Relaxed surfaces of GaS2H (Pca21)

Miller indices refer to the conventional cell with roughly a = 6.4 Å, b = 8.1 Å, c = 6.1 Å. A slab's termination, or an adsorbate's site, needn't be the most stable one. Unless it was free, the lattice is the bulk crystal's, which may come from another functional.

A (010) slab (8 Ga, 8 H and 16 S atoms), relaxed in r2SCAN+rVV10:
32
Lattice="5.9648 0 0 0 6.4547 0 0 0 28.7711" pbc="T T F"
S 2.012 0.351 7.527
H 3.038 1.239 7.514
H 0.055 1.989 7.514
S 4.994 2.876 7.527
S 2.016 3.735 9.508
Ga 5.654 3.722 9.455
S 4.998 5.947 9.508
Ga 2.672 5.96 9.455
S 2.035 0.514 11.438
S 5.018 2.714 11.438
Ga 5.681 0.484 11.48
Ga 2.699 2.743 11.48
S 1.96 3.728 13.309
S 4.942 5.954 13.309
H 3.087 3.458 14.015
H 0.104 6.224 14.015
H 3.087 0.23 14.756
H 0.104 2.997 14.756
S 1.96 0.501 15.462
S 4.942 2.727 15.462
S 2.035 3.741 17.333
Ga 5.681 3.711 17.291
S 5.018 5.941 17.333
Ga 2.699 5.971 17.291
S 2.016 0.508 19.263
Ga 5.654 0.494 19.316
Ga 2.672 2.733 19.316
S 4.998 2.72 19.263
S 2.012 3.578 21.244
S 4.994 6.104 21.244
H 3.038 4.466 21.257
H 0.055 5.216 21.257

A (010) slab (12 Ga, 12 H and 24 S atoms), relaxed in r2SCAN+rVV10 with the first 20 atoms held:
48
Lattice="5.9648 0 0 0 6.4547 0 0 0 36.5284" pbc="T T F"
H 3.079 3.453 14.044
H 0.097 6.229 14.044
H 3.079 0.225 14.727
H 0.097 3.002 14.727
S 1.959 0.52 15.435
S 4.942 2.707 15.435
S 2.024 3.742 17.293
Ga 5.666 3.711 17.26
S 5.007 5.94 17.293
Ga 2.684 5.971 17.26
S 2.024 0.515 19.235
S 5.007 2.713 19.235
Ga 5.666 0.484 19.268
Ga 2.684 2.743 19.268
S 1.959 3.747 21.094
S 4.942 5.935 21.094
H 3.079 3.453 21.801
H 0.097 6.229 21.801
H 3.079 0.225 22.485
H 0.097 3.002 22.485
H 3.026 1.242 7.542
H 0.044 1.985 7.542
S 2.004 0.351 7.551
S 4.987 2.877 7.551
S 2.005 3.735 9.535
Ga 5.644 3.721 9.48
S 4.988 5.947 9.535
Ga 2.662 5.961 9.48
S 2.024 0.516 11.462
Ga 5.67 0.483 11.506
Ga 2.687 2.744 11.506
S 5.007 2.712 11.462
S 1.959 3.742 13.333
S 4.941 5.94 13.333
S 1.959 0.514 23.196
S 4.941 2.713 23.196
Ga 5.67 3.711 25.022
Ga 2.687 5.971 25.022
S 2.024 3.743 25.067
S 5.007 5.939 25.067
S 2.005 0.508 26.994
Ga 5.644 0.494 27.049
Ga 2.662 2.734 27.049
S 4.988 2.719 26.994
S 2.004 3.578 28.978
H 3.026 4.469 28.987
H 0.044 5.213 28.987
S 4.987 6.104 28.978
